Relaxed point defects in BaSn2S3 (P21/m)

Each is one defect in a periodic cell, named by the atoms that it adds and removes. Nearby atoms may have rearranged, and its site needn't be the most stable one. Unless it was free, the lattice is the bulk crystal's, which may come from another functional.

One interstitial Co atom (Ba12CoS36Sn24, charge +3, atomic moments summing to 1.9 μB), loosely relaxed in r2SCAN+rVV10:
73
Lattice="3.9083 0 11.6356 12.3237 0 0.0153 0 13.5216 0" pbc="T T T"
S 7.682 8.206 0.594
S 1.519 8.256 0.554
S 7.704 12.038 0.607
S 1.553 12.293 0.734
S 1.387 3.286 0.803
S 7.539 3.416 0.865
Sn 4.978 3.448 1.22
Sn 11.086 3.376 1.168
Ba 4.625 7.812 1.491
Ba 10.815 7.796 1.481
Ba 4.735 12.39 1.47
Ba 10.739 12.446 1.509
Sn 1.964 1.227 2.249
Sn 8.123 10.097 2.428
Sn 1.94 10.181 2.428
Sn 2.375 5.045 2.622
Sn 8.406 1.612 2.661
Sn 8.495 5.303 2.661
S 5.845 10.086 3.315
S 11.984 10.137 3.285
S 12.107 1.077 3.404
S 12.314 5.615 3.363
S 6.098 5.734 3.386
S 5.865 1.059 3.514
Co 3.662 1.233 4.226
S 8.889 3.417 4.391
S 2.796 3.246 4.506
S 2.852 7.709 4.474
S 9.005 7.694 4.496
S 8.962 12.609 4.494
S 2.852 12.674 4.467
Sn 6.57 7.538 5.211
Sn 12.726 7.457 5.176
Sn 12.697 12.817 5.221
Sn 6.579 12.733 5.318
Ba 11.982 3.421 5.597
Ba 6.009 3.516 5.595
Ba 10.4 10.133 6.088
Ba 4.267 10.162 6.082
Sn 9.72 0.72 6.447
Sn 3.595 6.123 6.409
Sn 9.739 6.068 6.463
Sn 3.418 0.978 6.77
S 7.277 0.97 7.145
S 13.329 0.977 7.177
S 13.505 5.849 7.169
S 7.319 5.866 7.202
S 13.586 10.149 7.207
S 7.404 10.157 7.261
S 4.157 3.06 8.153
S 10.228 12.464 8.249
S 4.023 12.569 8.183
S 4.082 7.908 8.297
S 10.228 7.856 8.279
S 10.441 3.352 8.392
Sn 7.829 8.309 8.993
Sn 13.957 8.31 8.97
Sn 13.901 11.948 9.015
Sn 7.857 11.977 9.035
Sn 14.242 3.334 9.289
Sn 8.176 3.384 9.279
Ba 5.549 1.002 10.083
Ba 5.555 5.72 10.056
Ba 11.652 5.723 10.149
Ba 11.562 1.03 10.232
Sn 5.113 10.113 10.432
Sn 11.325 10.115 10.465
S 8.758 10.135 10.808
S 14.903 10.191 10.814
S 14.88 5.229 10.973
S 14.751 1.435 11.055
S 8.611 5.315 11.05
S 8.552 1.472 11.153

One interstitial Co atom (Ba12CoS36Sn24, charge +1, atomic moments summing to 1.9 μB), loosely relaxed in r2SCAN+rVV10:
73
Lattice="3.9083 0 11.6356 12.3237 0 0.0153 0 13.5216 0" pbc="T T T"
S 1.467 8.243 0.58
S 7.637 8.231 0.615
S 1.509 12.132 0.593
S 7.673 12.086 0.612
S 1.344 3.323 0.823
S 7.529 3.395 0.855
Sn 4.99 3.364 1.118
Sn 11.094 3.385 1.175
Ba 4.601 7.837 1.514
Ba 10.765 7.839 1.504
Ba 4.665 12.428 1.502
Ba 10.763 12.472 1.485
Sn 2.051 1.277 2.33
Sn 8.086 10.145 2.429
Sn 1.921 10.155 2.414
Sn 8.503 1.63 2.635
Sn 2.296 5.26 2.658
Sn 8.463 5.301 2.689
Co 4.154 2.342 3.348
S 5.813 10.137 3.329
S 11.962 10.172 3.303
S 6.043 1.117 3.431
S 12.151 1.077 3.406
S 6.062 5.695 3.426
S 12.211 5.682 3.38
S 8.9 3.438 4.422
S 2.788 3.549 4.505
S 2.808 7.697 4.457
S 8.976 7.724 4.499
S 2.756 12.507 4.462
S 8.897 12.593 4.51
Sn 6.537 7.508 5.222
Sn 12.706 7.468 5.225
Sn 12.676 12.812 5.246
Sn 6.516 12.831 5.325
Ba 12.022 3.402 5.579
Ba 6.03 3.468 5.753
Ba 4.227 10.119 6.103
Ba 10.396 10.149 6.104
Sn 3.565 0.675 6.322
Sn 9.756 0.664 6.432
Sn 3.58 6.052 6.434
Sn 9.755 6.099 6.459
S 13.491 0.971 7.11
S 7.337 0.949 7.2
S 13.471 5.818 7.162
S 7.333 5.914 7.219
S 13.547 10.142 7.233
S 7.393 10.149 7.255
S 4.026 12.458 8.213
S 4.281 3.416 8.348
S 4.034 7.855 8.302
S 10.203 7.869 8.31
S 10.2 12.447 8.286
S 10.466 3.401 8.371
Sn 7.783 8.321 9.021
Sn 13.947 8.336 9.017
Sn 7.8 11.974 9.042
Sn 13.955 12.008 8.981
Sn 8.178 3.397 9.222
Sn 14.322 3.396 9.225
Ba 5.436 1.053 10.065
Ba 11.624 1.056 10.158
Ba 5.486 5.719 10.163
Ba 11.668 5.734 10.163
Sn 5.105 10.135 10.442
Sn 11.295 10.148 10.47
S 8.726 10.161 10.84
S 14.868 10.181 10.82
S 8.564 1.464 11.035
S 14.729 1.454 11.039
S 8.605 5.281 11.102
S 14.772 5.301 11.068

One interstitial Co atom (Ba12CoS36Sn24, charge -1), relaxed in r2SCAN+rVV10:
73
Lattice="3.9083 0 11.6356 12.3237 0 0.0153 0 13.5216 0" pbc="T T T"
S 1.427 8.169 0.533
S 7.632 8.203 0.606
S 1.518 12.029 0.577
S 7.7 12.044 0.586
S 7.502 3.395 0.828
S 1.352 3.477 0.779
Sn 4.932 3.353 1.223
Sn 11.156 3.405 1.208
Ba 4.664 12.399 1.396
Ba 4.557 7.781 1.49
Ba 10.736 7.8 1.512
Ba 10.841 12.471 1.531
Sn 1.963 10.136 2.406
Sn 8.072 10.111 2.429
Sn 8.469 5.114 2.61
Sn 2.258 5.225 2.559
Sn 8.359 1.394 2.728
Sn 2.574 1.489 2.885
S 5.814 1.249 3.213
S 5.793 10.067 3.296
S 11.992 10.108 3.297
S 12.368 1.047 3.407
S 6.079 5.69 3.365
S 12.197 5.725 3.382
S 2.753 12.25 4.327
Co 4.367 0.111 4.389
S 8.823 3.3 4.414
S 2.693 3.538 4.428
S 2.803 7.757 4.509
S 8.968 7.78 4.496
S 8.806 12.687 4.483
Sn 6.528 7.491 5.172
Sn 12.701 7.491 5.218
Sn 12.71 12.846 5.251
Ba 5.841 3.399 5.543
Ba 12.002 3.379 5.516
Sn 6.427 12.745 5.469
Ba 4.239 10.136 6.148
Ba 10.41 10.197 6.074
Sn 3.535 6.061 6.401
Sn 9.702 6.071 6.379
Sn 9.717 0.711 6.461
Sn 3.643 0.861 6.592
S 13.471 0.947 7.128
S 7.291 5.813 7.129
S 7.273 0.958 7.221
S 13.434 5.795 7.16
S 7.403 10.17 7.222
S 13.555 10.154 7.264
S 10.191 7.847 8.221
S 10.459 3.362 8.335
S 3.993 7.827 8.276
S 4.042 12.474 8.34
S 10.18 12.454 8.294
S 4.276 3.394 8.375
Sn 7.778 8.283 8.954
Sn 13.922 8.311 9.011
Sn 7.782 11.971 9.035
Sn 13.961 11.991 9.039
Sn 8.173 3.425 9.23
Sn 14.311 3.408 9.261
Ba 5.482 5.724 10.129
Ba 11.617 5.712 10.122
Ba 11.625 1.064 10.176
Ba 5.468 1.088 10.253
Sn 5.104 10.098 10.443
Sn 11.295 10.101 10.46
S 8.72 10.082 10.788
S 14.852 10.144 10.841
S 8.587 1.477 11.047
S 8.604 5.34 10.991
S 14.73 1.462 11.089
S 14.714 5.313 11.051

One interstitial Co atom (Ba12CoS36Sn24, charge -3), loosely relaxed in r2SCAN+rVV10:
73
Lattice="3.9083 0 11.6356 12.3237 0 0.0153 0 13.5216 0" pbc="T T T"
S 1.448 12.035 0.532
S 1.434 8.132 0.592
S 7.649 12.099 0.607
S 7.672 8.262 0.667
S 1.35 3.419 0.802
S 7.511 3.408 0.859
Sn 11.099 3.377 1.152
Sn 4.92 3.372 1.369
Ba 4.581 7.821 1.544
Ba 10.767 7.808 1.504
Ba 4.617 12.417 1.486
Ba 10.773 12.472 1.494
Sn 2.212 1.308 2.312
Sn 1.877 10.074 2.301
Sn 8.057 10.18 2.475
Sn 8.489 5.204 2.605
Sn 2.262 5.285 2.588
Sn 8.349 1.514 2.666
S 11.928 10.116 3.279
S 5.951 1.045 3.438
S 12.213 1.093 3.386
S 12.187 5.71 3.419
S 6.135 5.755 3.386
S 5.786 10.14 3.362
Co 4.102 2.193 3.526
S 8.906 3.397 4.373
S 2.764 3.633 4.445
S 2.696 12.293 4.359
S 2.798 7.762 4.504
S 9.005 7.763 4.507
S 8.788 12.728 4.606
Sn 12.66 12.843 5.232
Sn 6.578 7.532 5.275
Sn 12.704 7.479 5.254
Sn 3.747 0.751 5.641
Ba 12.075 3.355 5.578
Ba 5.963 3.549 5.606
Sn 6.52 12.869 5.952
Ba 10.375 10.2 6.111
Ba 4.245 10.158 6.154
Sn 9.777 0.748 6.43
Sn 3.576 6.074 6.388
Sn 9.78 6.08 6.426
S 13.631 0.877 7.029
S 13.48 5.77 7.139
S 7.429 1.413 7.237
S 7.37 5.854 7.176
S 7.436 9.743 7.309
S 13.536 10.209 7.264
S 4.352 3.438 8.335
S 10.308 7.821 8.284
S 3.976 7.859 8.299
S 10.06 12.484 8.269
S 10.5 3.458 8.413
S 4.115 12.267 8.484
Sn 7.529 11.936 8.574
Sn 14 12.158 8.929
Sn 14.368 3.379 9.136
Sn 13.917 8.417 9.071
Sn 7.934 8.124 9.223
Sn 8.21 3.496 9.347
Ba 5.495 1.059 10.087
Ba 11.579 1.057 10.149
Ba 5.512 5.746 10.154
Ba 11.679 5.752 10.201
Sn 5.061 10.221 10.296
Sn 11.22 10.14 10.49
S 8.699 10.049 10.88
S 14.814 10.126 10.882
S 14.745 1.448 11.025
S 14.758 5.279 11.011
S 8.591 1.52 11.123
S 8.662 5.432 11.088

One interstitial Co atom (Ba12CoS36Sn24, charge -2, atomic moments summing to 0.8 μB), loosely relaxed in r2SCAN+rVV10:
73
Lattice="3.9083 0 11.6356 12.3237 0 0.0153 0 13.5216 0" pbc="T T T"
S 1.416 8.193 0.532
S 7.639 8.245 0.628
S 1.518 12.056 0.573
S 7.692 12.057 0.572
S 7.519 3.355 0.797
S 1.369 3.454 0.774
Sn 4.946 3.306 1.229
Sn 11.173 3.391 1.203
Ba 4.668 12.38 1.335
Ba 4.559 7.815 1.495
Ba 10.726 7.812 1.51
Ba 10.837 12.488 1.514
Sn 1.954 10.152 2.414
Sn 8.474 5.086 2.549
Sn 2.261 5.226 2.506
Sn 8.059 10.153 2.456
Sn 8.353 1.326 2.76
Sn 2.661 1.471 2.982
S 5.829 1.209 3.176
S 6.102 5.701 3.313
S 5.785 10.117 3.329
S 11.971 10.127 3.286
S 12.422 1.02 3.414
S 12.21 5.739 3.369
Co 4.437 0.055 4.445
S 8.825 3.31 4.367
S 2.673 3.579 4.419
S 2.783 12.203 4.385
S 2.804 7.793 4.519
S 8.982 7.753 4.471
S 8.735 12.744 4.569
Sn 6.548 7.48 5.171
Sn 12.7 7.501 5.218
Sn 12.703 12.808 5.256
Ba 5.809 3.437 5.455
Ba 11.988 3.384 5.495
Sn 6.468 12.849 5.882
Ba 10.391 10.173 6.085
Ba 4.299 10.125 6.206
Sn 9.733 0.787 6.447
Sn 9.724 6.027 6.363
Sn 3.552 6.082 6.399
Sn 3.608 0.903 6.575
S 13.424 0.953 7.112
S 7.311 5.779 7.106
S 13.444 5.8 7.143
S 7.367 1.385 7.223
S 7.436 9.748 7.234
S 13.562 10.127 7.279
S 10.284 7.77 8.222
S 10.009 12.471 8.225
S 10.466 3.427 8.348
S 3.992 7.811 8.299
S 4.289 3.447 8.365
S 3.955 12.498 8.356
Sn 7.497 11.907 8.598
Sn 13.913 8.294 9.034
Sn 13.898 11.978 9.049
Sn 7.902 8.098 9.088
Sn 8.172 3.462 9.247
Sn 14.322 3.427 9.253
Ba 11.594 1.049 10.119
Ba 5.481 1.094 10.208
Ba 5.514 5.718 10.153
Ba 11.632 5.706 10.18
Sn 5.127 10.126 10.442
Sn 11.216 10.108 10.456
S 8.671 10.064 10.767
S 14.843 10.161 10.83
S 8.583 1.464 11.022
S 14.733 1.465 11.067
S 14.737 5.313 11.058
S 8.641 5.359 11.075

One interstitial Co atom (Ba12CoS36Sn24, atomic moments summing to 1 μB), loosely relaxed in r2SCAN+rVV10:
73
Lattice="3.9083 0 11.6356 12.3237 0 0.0153 0 13.5216 0" pbc="T T T"
S 1.442 8.136 0.498
S 7.636 8.203 0.603
S 1.505 11.989 0.604
S 7.685 12.029 0.607
S 7.522 3.42 0.814
S 1.364 3.483 0.776
Sn 4.957 3.398 1.213
Sn 11.16 3.411 1.195
Ba 4.641 12.376 1.406
Ba 4.569 7.782 1.47
Ba 10.742 7.786 1.463
Ba 10.823 12.444 1.544
Sn 1.951 10.083 2.406
Sn 8.071 10.101 2.445
Sn 8.479 5.146 2.595
Sn 2.259 5.257 2.56
Sn 8.41 1.422 2.726
Sn 2.537 1.546 2.842
S 5.855 1.233 3.166
S 5.784 10.076 3.301
S 11.979 10.06 3.289
S 12.349 1.073 3.389
S 6.09 5.715 3.353
S 12.193 5.739 3.371
S 2.792 12.325 4.345
S 8.837 3.328 4.401
S 2.684 3.551 4.424
Co 4.409 0.271 4.494
S 2.8 7.751 4.526
S 8.963 7.767 4.506
S 8.819 12.714 4.487
Sn 6.523 7.504 5.179
Sn 12.679 7.492 5.221
Sn 12.73 12.847 5.206
Ba 5.859 3.419 5.487
Ba 11.988 3.408 5.514
Sn 6.472 12.794 5.509
Ba 10.404 10.202 6.074
Ba 4.25 10.154 6.154
Sn 3.523 6.079 6.385
Sn 9.698 6.07 6.391
Sn 9.732 0.736 6.483
Sn 3.572 0.92 6.746
S 13.437 0.962 7.14
S 7.28 5.8 7.122
S 7.301 1.008 7.247
S 13.433 5.796 7.167
S 7.405 10.181 7.228
S 13.562 10.163 7.262
S 4.198 3.074 8.249
S 10.181 7.855 8.222
S 10.441 3.32 8.347
S 3.999 7.832 8.271
S 10.193 12.462 8.292
S 4.028 12.533 8.359
Sn 7.774 8.289 8.957
Sn 13.923 8.301 8.994
Sn 7.8 11.977 9.039
Sn 13.925 11.974 9.059
Sn 8.158 3.388 9.24
Sn 14.251 3.326 9.279
Ba 5.5 5.674 10.041
Ba 11.616 5.709 10.099
Ba 11.596 1.035 10.23
Ba 5.492 1.039 10.346
Sn 5.115 10.08 10.44
Sn 11.301 10.101 10.464
S 8.724 10.089 10.784
S 14.863 10.155 10.825
S 8.603 5.336 10.982
S 14.769 5.262 10.961
S 14.722 1.442 11.111
S 8.588 1.477 11.078

One interstitial Co atom (Ba12CoS36Sn24, charge +2, atomic moments summing to 2.7 μB), loosely relaxed in r2SCAN+rVV10:
73
Lattice="3.9083 0 11.6356 12.3237 0 0.0153 0 13.5216 0" pbc="T T T"
S 1.49 8.222 0.558
S 7.659 8.207 0.615
S 7.692 12.046 0.601
S 1.509 12.176 0.631
S 1.353 3.349 0.787
S 7.537 3.417 0.86
Sn 4.972 3.428 1.201
Sn 11.082 3.404 1.173
Ba 4.707 12.377 1.437
Ba 4.588 7.806 1.514
Ba 10.805 7.798 1.511
Ba 10.745 12.434 1.495
Sn 1.968 1.214 2.232
Sn 8.101 10.109 2.432
Sn 1.934 10.154 2.389
Sn 2.379 5.045 2.603
Sn 8.464 1.63 2.657
Sn 8.48 5.29 2.668
S 5.823 10.111 3.316
S 11.985 10.147 3.29
S 12.103 1.08 3.385
S 12.315 5.614 3.373
S 6.086 5.725 3.395
S 5.918 1.05 3.462
Co 3.75 1.244 4.178
S 8.889 3.419 4.415
S 2.839 12.672 4.387
S 2.782 3.231 4.451
S 2.843 7.74 4.491
S 8.992 7.712 4.5
S 8.954 12.619 4.502
Sn 12.728 7.447 5.187
Sn 6.558 7.53 5.221
Sn 12.738 12.857 5.243
Sn 6.569 12.77 5.322
Ba 12.018 3.404 5.6
Ba 5.984 3.495 5.615
Ba 4.249 10.178 6.088
Ba 10.419 10.151 6.09
Sn 3.575 6.112 6.397
Sn 9.745 0.706 6.455
Sn 9.748 6.07 6.45
Sn 3.572 0.939 6.793
S 7.305 0.981 7.16
S 13.437 0.986 7.196
S 13.488 5.819 7.159
S 7.321 5.862 7.193
S 7.406 10.145 7.247
S 13.578 10.17 7.226
S 4.2 3.178 8.27
S 4.05 7.886 8.276
S 10.219 7.854 8.275
S 4.027 12.492 8.296
S 10.218 12.457 8.27
S 10.451 3.373 8.382
Sn 7.809 8.291 8.987
Sn 13.937 8.313 8.977
Sn 7.838 11.95 9.036
Sn 13.911 11.972 9.037
Sn 8.178 3.397 9.256
Sn 14.26 3.363 9.291
Ba 5.536 1.019 10.113
Ba 5.512 5.706 10.064
Ba 11.594 1.042 10.206
Ba 11.649 5.733 10.151
Sn 5.098 10.096 10.43
Sn 11.314 10.108 10.471
S 8.743 10.117 10.808
S 14.873 10.149 10.82
S 14.82 5.283 11.013
S 14.75 1.45 11.073
S 8.573 1.474 11.109
S 8.606 5.316 11.051
